Relaxed surfaces of Zr2Cu2Mg (P4/mbm)

Miller indices refer to the conventional cell with roughly a = 7.3 Å, c = 3.3 Å. A slab's termination, or an adsorbate's site, needn't be the most stable one. Unless it was free, the lattice is the bulk crystal's, which may come from another functional.

A (001) slab (16 Cu, 8 Mg and 16 Zr atoms, net moment 1.4 μB), relaxed in r2SCAN with the first 20 atoms held:
40
Lattice="7.3358 0 0 0 7.3636 0 0 0 26.7009" pbc="T T F"
Mg 0 0 10.843
Cu 4.577 0.905 10.843
Cu 0.909 2.777 10.843
Mg 3.668 3.682 10.843
Cu 6.427 4.586 10.843
Cu 2.759 6.459 10.843
Zr 2.416 1.261 12.515
Zr 6.084 2.421 12.515
Zr 1.252 4.943 12.515
Zr 4.92 6.103 12.515
Mg 0 0 14.186
Cu 4.577 0.905 14.186
Cu 0.909 2.777 14.186
Mg 3.668 3.682 14.186
Cu 6.427 4.586 14.186
Cu 2.759 6.459 14.186
Zr 2.416 1.261 15.858
Zr 6.084 2.421 15.858
Zr 1.252 4.943 15.858
Zr 4.92 6.103 15.858
Mg 0.001 0 7.433
Mg 3.668 3.682 7.433
Cu 4.577 0.914 7.531
Cu 0.909 2.768 7.531
Cu 6.427 4.597 7.531
Cu 2.759 6.449 7.531
Zr 2.429 1.245 9.163
Zr 6.097 2.437 9.163
Zr 1.239 4.926 9.165
Zr 4.907 6.119 9.165
Mg 7.33 0.002 17.496
Mg 3.663 3.68 17.496
Cu 6.435 4.587 17.55
Cu 2.767 6.458 17.55
Cu 4.573 0.906 17.581
Cu 0.905 2.775 17.581
Zr 2.412 1.245 19.046
Zr 6.08 2.437 19.046
Zr 1.255 4.953 19.056
Zr 4.923 6.092 19.056

A (201) slab (20 Cu, 10 Mg and 20 Zr atoms), relaxed in r2SCAN with the first 14 atoms held:
50
Lattice="7.3358 0 0 0 9.9462 0 0 0 26.1164" pbc="T T F"
Cu 2.759 3.825 11.191
Cu 0.909 8.798 11.191
Cu 6.427 2.439 12.45
Cu 4.577 7.412 12.45
Zr 4.92 4.685 12.668
Zr 6.084 9.658 12.668
Mg 3.668 1.769 13.058
Mg 0 6.742 13.058
Zr 1.252 3.826 13.448
Zr 2.416 8.799 13.448
Cu 0.909 1.099 13.666
Cu 2.759 6.072 13.666
Cu 6.427 4.686 14.925
Cu 4.577 9.659 14.925
Cu 4.649 3.054 7.736
Cu 6.355 8.028 7.736
Zr 4.775 0.29 7.863
Zr 6.229 5.263 7.863
Mg 7.297 2.203 8.095
Mg 3.707 7.176 8.094
Zr 2.358 4.288 8.603
Zr 1.311 9.261 8.603
Cu 2.678 1.654 8.67
Cu 0.99 6.627 8.67
Cu 6.421 0.087 9.877
Cu 4.583 5.06 9.877
Zr 4.898 2.368 10.232
Zr 6.105 7.341 10.232
Mg 7.326 4.475 10.626
Mg 3.677 9.449 10.626
Zr 1.247 1.563 10.968
Zr 2.421 6.536 10.967
Zr 6.089 1.975 15.149
Zr 4.914 6.948 15.149
Mg 3.659 4.036 15.491
Mg 0.009 9.009 15.49
Zr 2.438 1.17 15.884
Zr 1.23 6.143 15.884
Cu 0.915 3.451 16.239
Cu 2.753 8.424 16.24
Cu 4.658 1.884 17.446
Cu 6.346 6.857 17.446
Zr 6.026 4.223 17.513
Zr 4.979 9.196 17.513
Mg 0.039 1.335 18.022
Mg 3.629 6.308 18.022
Zr 2.561 3.248 18.254
Zr 1.107 8.221 18.253
Cu 2.687 0.483 18.38
Cu 0.981 5.457 18.38

A (110) slab (12 Cu, 6 Mg and 12 Zr atoms, net moment 0.6 μB), relaxed in r2SCAN with the first 13 atoms held:
30
Lattice="3.3431 0 0 0 10.3941 0 0 0 29.7691" pbc="T T F"
Zr 1.672 2.638 11.875
Mg 0 0.039 12.697
Mg 0 5.236 12.697
Zr 1.672 7.835 13.519
Cu 0 2.648 14.013
Zr 1.672 0.871 15.292
Zr 1.672 4.424 15.299
Cu 0 6.562 15.301
Cu 0 9.127 15.29
Cu 0 2.647 16.578
Zr 1.672 7.854 17.072
Mg 0 0.059 17.894
Mg 0 5.256 17.894
Mg 0 5.306 7.593
Mg 0 10.356 7.586
Zr 1.672 2.629 8.394
Cu 0 7.832 8.743
Cu 0 1.367 10.128
Cu 0 3.904 10.126
Zr 1.672 6.052 10.092
Zr 1.672 9.616 10.089
Cu 0 7.835 11.359
Zr 1.672 2.653 18.705
Cu 0 7.859 19.227
Cu 0 1.315 20.471
Cu 0 3.996 20.458
Zr 1.672 6.111 20.476
Zr 1.672 9.59 20.472
Cu 0 7.853 21.829
Zr 1.672 2.662 21.975

A (210) slab (32 Cu, 16 Mg and 32 Zr atoms), relaxed in r2SCAN:
80
Lattice="3.3431 0 0 0 32.8317 0 0 0 28.2483" pbc="T T F"
Mg 0 19.725 7.608
Zr 1.672 16.993 7.716
Zr 1.672 0.416 7.78
Zr 1.672 13.148 8.341
Zr 1.672 29.497 8.347
Cu 0 27.355 8.705
Cu 0 11.012 8.752
Cu 0 15.162 8.79
Cu 0 31.501 8.828
Mg 0 8.264 9.237
Mg 0 24.625 9.189
Cu 0 21.83 9.514
Cu 0 1.247 9.627
Cu 0 5.528 9.614
Cu 0 17.609 9.676
Zr 1.672 3.279 10.237
Zr 1.672 19.679 10.225
Zr 1.672 10.537 10.811
Zr 1.672 26.926 10.777
Mg 0 13.173 10.908
Zr 1.672 15.816 10.916
Mg 0 29.581 10.926
Zr 1.672 32.257 10.905
Zr 1.672 6.596 11.437
Zr 1.672 23.05 11.363
Cu 0 4.509 12.011
Cu 0 20.971 12.003
Cu 0 8.67 12.085
Cu 0 25.107 12.068
Mg 0 1.688 12.458
Mg 0 18.103 12.478
Cu 0 11.083 12.93
Cu 0 15.225 12.93
Cu 0 27.516 12.903
Cu 0 31.636 12.919
Zr 1.672 13.131 13.546
Zr 1.672 29.543 13.575
Zr 1.672 3.888 14.092
Zr 1.672 20.355 14.08
Mg 0 23.041 14.091
Mg 0 6.587 14.157
Zr 1.672 9.273 14.168
Zr 1.672 25.74 14.156
Zr 1.672 0.085 14.673
Zr 1.672 16.497 14.702
Cu 0 2.112 15.345
Cu 0 14.403 15.318
Cu 0 18.545 15.318
Cu 0 30.823 15.329
Mg 0 11.525 15.77
Mg 0 27.94 15.79
Cu 0 4.521 16.18
Cu 0 8.657 16.246
Cu 0 20.958 16.163
Cu 0 25.119 16.237
Zr 1.672 23.032 16.811
Zr 1.672 6.578 16.885
Mg 0 0.047 17.321
Zr 1.672 13.812 17.332
Mg 0 16.455 17.34
Zr 1.672 30.203 17.343
Zr 1.672 19.091 17.437
Zr 1.672 2.702 17.471
Zr 1.672 9.948 18.023
Zr 1.672 26.349 18.011
Cu 0 12.019 18.572
Cu 0 24.1 18.634
Cu 0 28.381 18.621
Cu 0 7.798 18.734
Mg 0 21.364 19.011
Mg 0 5.003 19.06
Cu 0 30.959 19.42
Cu 0 2.273 19.543
Cu 0 14.466 19.459
Cu 0 18.616 19.496
Zr 1.672 0.131 19.901
Zr 1.672 16.48 19.907
Zr 1.672 12.635 20.532
Zr 1.672 29.212 20.468
Mg 0 9.902 20.64

A (310) slab (20 Cu, 10 Mg and 20 Zr atoms), relaxed in r2SCAN:
50
Lattice="3.3431 0 0 0 23.2067 0 0 0 25.4995" pbc="T T F"
Cu 0 20.918 7.391
Zr 1.672 13.502 7.846
Cu 0 7.432 7.942
Zr 1.672 9.624 7.955
Mg 0 16.319 8.018
Mg 0 4.609 8.094
Cu 0 1.802 8.161
Zr 1.672 19.139 8.61
Zr 1.672 22.702 8.598
Cu 0 11.552 8.683
Zr 1.672 6.714 9.932
Cu 0 13.869 9.872
Zr 1.672 2.711 10.067
Cu 0 0.562 10.444
Cu 0 18.027 10.38
Mg 0 9.302 10.508
Mg 0 20.913 10.533
Zr 1.672 15.848 10.671
Cu 0 4.695 10.947
Zr 1.672 11.913 10.884
Cu 0 6.977 12.113
Zr 1.672 18.979 12.372
Zr 1.672 22.859 12.415
Cu 0 16.819 12.645
Mg 0 2.337 12.75
Mg 0 13.94 12.75
Cu 0 11.061 12.855
Zr 1.672 5.021 13.084
Zr 1.672 8.901 13.127
Cu 0 20.903 13.386
Zr 1.672 15.967 14.615
Cu 0 23.184 14.552
Zr 1.672 12.032 14.828
Mg 0 6.967 14.966
Mg 0 18.578 14.991
Cu 0 4.111 15.055
Cu 0 9.853 15.119
Zr 1.672 1.962 15.432
Cu 0 14.011 15.627
Zr 1.672 21.165 15.567
Cu 0 16.328 16.817
Zr 1.672 5.178 16.902
Zr 1.672 8.74 16.889
Cu 0 2.871 17.338
Mg 0 0.064 17.405
Mg 0 11.561 17.482
Zr 1.672 18.256 17.544
Cu 0 20.448 17.557
Zr 1.672 14.377 17.653
Cu 0 6.962 18.108

A (211) slab (20 Cu, 10 Mg and 20 Zr atoms), relaxed in r2SCAN with the first 17 atoms held:
50
Lattice="8.0617 0 0 -2.7727 9.552 0 0 0 25.9561" pbc="T T F"
Zr 3.784 1.296 11.048
Zr 0.119 4.517 10.987
Mg 0.565 7.683 11.018
Cu 1.124 1.969 11.303
Cu 3.075 9.109 11.324
Zr 3.457 6.38 11.421
Mg 5.289 3.875 12.19
Zr 7.121 1.371 12.96
Cu 1.392 5.782 13.077
Cu 4.73 8.194 13.057
Zr -1.267 6.454 13.332
Mg 1.951 0.068 13.363
Zr 2.397 3.234 13.394
Cu -0.262 3.907 13.649
Cu 4.462 1.494 13.669
Zr 2.07 8.318 13.766
Mg 3.903 5.813 14.535
Mg 5.295 9.451 7.669
Cu 4.215 1.812 8.484
Cu -0.475 4.311 8.45
Zr -0.948 6.979 8.476
Mg 2.017 5.685 8.667
Zr 1.61 2.52 8.803
Zr 2.378 8.822 8.839
Cu -0.232 9.536 8.832
Cu 4.441 7.101 8.912
Zr 4.885 4.403 9.16
Mg 6.689 1.905 9.767
Zr -2.3 8.974 10.576
Cu 2.795 3.851 10.762
Cu 6.087 6.241 10.757
Zr 5.738 3.316 15.299
Cu 6.09 0.594 15.394
Cu -0.024 7.752 15.427
Mg 0.561 2.019 15.668
Zr 5.361 8.404 15.691
Zr 1.02 5.21 15.76
Cu 3.081 3.459 15.966
Cu -1.669 5.863 15.991
Zr 3.444 0.727 16.146
Mg 2.498 7.765 16.95
Zr 4.284 5.276 17.554
Cu 4.791 2.604 17.727
Cu 1.318 0.14 17.758
Zr 6.787 0.847 17.887
Zr -0.455 7.183 17.938
Mg -0.856 3.995 18.062
Cu 4.978 7.845 18.232
Zr 2.142 2.633 18.257
Cu 1.606 5.322 18.283

A (100) slab (8 Cu, 4 Mg and 8 Zr atoms), relaxed in r2SCAN with the first 7 atoms held:
20
Lattice="3.3431 0 0 0 7.3358 0 0 0 28.8225" pbc="T T F"
Cu 0 6.427 12.086
Zr 1.672 1.252 12.443
Zr 1.672 4.92 13.603
Cu 0 2.759 13.959
Mg 0 0 14.864
Cu 0 4.577 15.768
Zr 1.672 2.416 16.124
Mg 0 0.014 7.588
Cu 0 4.651 8.313
Zr 1.672 2.491 8.862
Zr 1.672 6.019 9.935
Cu 0 0.911 10.282
Mg 0 3.653 11.227
Zr 1.672 6.061 17.31
Cu 0 0.905 17.645
Mg 0 3.653 18.487
Cu 0 6.478 19.486
Zr 1.672 1.301 19.79
Zr 1.672 4.872 20.769
Cu 0 2.842 21.326

A (111) slab (32 Cu, 16 Mg and 32 Zr atoms), relaxed in r2SCAN with the first 28 atoms held:
80
Lattice="8.0869 0 0 2.7641 15.8847 0 0 0 26.2524" pbc="T T F"
Zr 7.956 0.978 11.719
Mg 2.764 2.333 11.72
Zr 5.66 3.689 11.722
Mg 7.499 6.305 11.72
Zr 9.338 8.92 11.719
Mg 4.146 10.276 11.72
Zr 7.042 11.632 11.722
Mg 8.881 14.247 11.72
Cu 8.322 3.613 12.432
Cu 9.704 11.555 12.432
Zr 2.307 5.348 12.682
Zr 3.689 13.291 12.682
Cu 4.97 5.905 13.129
Cu 3.322 7.871 13.123
Cu 6.352 13.847 13.129
Cu 4.704 15.813 13.123
Zr 4.603 0.485 13.571
Zr 5.985 8.428 13.571
Cu 6.675 2.221 13.82
Cu 8.057 10.163 13.82
Zr 1.251 2.144 14.53
Mg 4.146 3.5 14.532
Zr 7.042 4.856 14.534
Mg 8.881 7.471 14.532
Zr 2.633 10.087 14.53
Mg 5.528 11.442 14.532
Zr 8.424 12.798 14.534
Mg 10.263 15.414 14.532
Cu 3.437 11.46 7.555
Cu 9.937 13.361 7.559
Zr 3.199 6.008 8.197
Zr 4.471 13.954 8.191
Cu 5.264 7.793 8.255
Cu 6.604 15.768 8.26
Mg 7.466 13.029 8.837
Mg 1.321 1.168 8.867
Mg 6.126 5.08 8.884
Mg 2.705 9.092 8.851
Zr 4.263 2.513 9.032
Zr 7.9 7.736 9.049
Zr 5.563 10.437 9.021
Zr 9.292 15.63 9.02
Cu 6.941 2.427 9.562
Cu 8.276 10.377 9.571
Zr 2.256 12.081 9.832
Zr 0.895 4.142 9.931
Cu 1.882 6.656 10.308
Cu 3.551 4.7 10.366
Cu 4.953 12.676 10.405
Cu 3.293 14.629 10.394
Zr 4.601 7.26 10.706
Zr 6.009 15.218 10.717
Cu 5.303 1.063 11.011
Cu 6.657 9.004 11.026
Cu 1.608 4.771 15.242
Cu 3.018 12.714 15.226
Zr 3.666 6.5 15.536
Zr 5.074 14.459 15.547
Cu 4.722 9.042 15.847
Cu 3.359 1.133 15.886
Cu 6.381 7.089 15.859
Cu 7.792 15.063 15.946
Zr 6.015 1.692 16.321
Zr 7.418 9.638 16.421
Cu 8.056 3.406 16.69
Cu 9.485 11.341 16.682
Zr 2.647 3.32 17.221
Zr 8.469 6.088 17.233
Zr 4.112 11.281 17.233
Zr 9.862 13.982 17.203
Mg 0.784 0.754 17.369
Mg 5.589 4.666 17.385
Mg 2.208 8.689 17.415
Mg 6.969 12.627 17.4
Cu 3.07 5.951 17.992
Cu 4.411 13.925 17.998
Zr 5.203 7.765 18.061
Zr 6.474 15.712 18.056
Cu 7.824 8.357 18.693
Cu 6.239 10.259 18.698

A (101) slab (16 Cu, 8 Mg and 16 Zr atoms, net moment 0.9 μB), relaxed in r2SCAN with the first 15 atoms held:
40
Lattice="7.3358 0 0 0 8.0869 0 0 0 27.0291" pbc="T T F"
Cu 2.759 1.94 11.292
Zr 6.084 5.66 11.439
Zr 2.416 4.603 11.919
Cu 6.427 0.235 12.066
Mg 3.668 7.499 12.44
Cu 0.909 6.675 12.814
Zr 4.92 2.307 12.961
Zr 1.252 1.251 13.441
Cu 4.577 4.97 13.588
Mg 0 4.146 13.962
Cu 2.759 3.322 14.336
Zr 6.084 7.042 14.483
Zr 2.416 5.985 14.963
Cu 6.427 1.617 15.11
Mg 3.668 0.794 15.484
Cu 4.651 2.083 7.604
Mg 7.298 1.18 7.885
Cu 2.731 0.575 8.243
Zr 6.149 4.174 8.602
Zr 2.4 3.12 8.993
Cu 6.41 6.888 9.062
Mg 3.664 6.105 9.302
Cu 0.959 5.307 9.71
Zr 4.922 0.92 9.907
Zr 1.249 7.917 10.368
Cu 4.571 3.572 10.582
Mg 0.003 2.739 11
Cu 0.903 8.071 15.853
Zr 4.931 3.708 16.039
Zr 1.224 2.674 16.519
Cu 4.575 6.432 16.657
Mg 7.333 5.579 16.931
Cu 2.777 4.778 17.407
Zr 6.116 0.369 17.489
Zr 2.372 7.359 17.928
Cu 6.373 2.961 18.231
Mg 3.672 2.194 18.568
Cu 0.976 1.415 18.812
Zr 4.957 5.111 18.843
Zr 1.201 4.077 19.27

A (221) slab (24 Cu, 12 Mg and 24 Zr atoms, net moment 3.5 μB), relaxed in r2SCAN with the first 20 atoms held:
60
Lattice="9.9257 0 0 -4.504 8.868 0 0 0 26.6742" pbc="T T F"
Cu 2.498 1.483 11.63
Zr 5.221 1.902 11.614
Zr -1.133 7.736 11.619
Cu 1.589 8.155 11.603
Zr 3.829 6.773 12.266
Mg 8.133 1.073 12.642
Cu 5.209 4.415 12.638
Mg 0.918 5.507 12.642
Cu 6.552 6.6 12.647
Zr -1.994 4.242 13.019
Zr 1.119 0.245 13.671
Cu 3.841 0.663 13.655
Cu 0.246 2.86 13.682
Zr 2.969 3.278 13.666
Zr 1.577 8.15 14.317
Mg 5.881 2.45 14.694
Cu 2.957 5.792 14.69
Mg -1.334 6.884 14.694
Cu 4.3 7.977 14.698
Zr 5.68 5.619 15.071
Cu 6.152 5.357 7.533
Cu 2.183 7.804 7.713
Zr 5.072 7.907 7.732
Zr 3.393 5.219 7.753
Zr -1.457 3.955 8.375
Cu -0.085 1.606 8.513
Mg 5.448 2.742 8.521
Cu 1.257 3.739 8.501
Mg -1.756 7.168 8.517
Zr 2.562 1.447 9.034
Cu 4.846 0.055 9.39
Zr 7.538 0.617 9.637
Zr 1.065 6.263 9.636
Cu 3.7 6.884 9.721
Zr 6.022 5.43 10.117
Cu 7.412 3.091 10.646
Mg 3.158 4.113 10.627
Mg -4.035 8.583 10.631
Cu -1.202 5.249 10.658
Zr 0.254 2.868 10.946
Cu 1.657 1.996 15.61
Zr 8.829 1.633 15.763
Cu -2.05 4.262 15.798
Zr 0.709 4.618 15.763
Zr 3.816 0.671 16.416
Cu 6.575 0.477 16.669
Cu 0.744 7.148 16.658
Mg 3.613 3.871 16.79
Mg -3.629 8.25 16.789
Zr 3.408 7.015 17.085
Cu 5.737 5.577 17.647
Zr 6.483 2.945 17.698
Zr -1.506 6.102 17.697
Cu -0.798 3.489 17.914
Zr 1.424 2.123 18.165
Cu 4.119 1.943 18.726
Mg 1.311 5.226 18.745
Cu -1.705 8.672 18.724
Mg 8.539 0.824 18.753
Zr 1.025 8.457 18.896
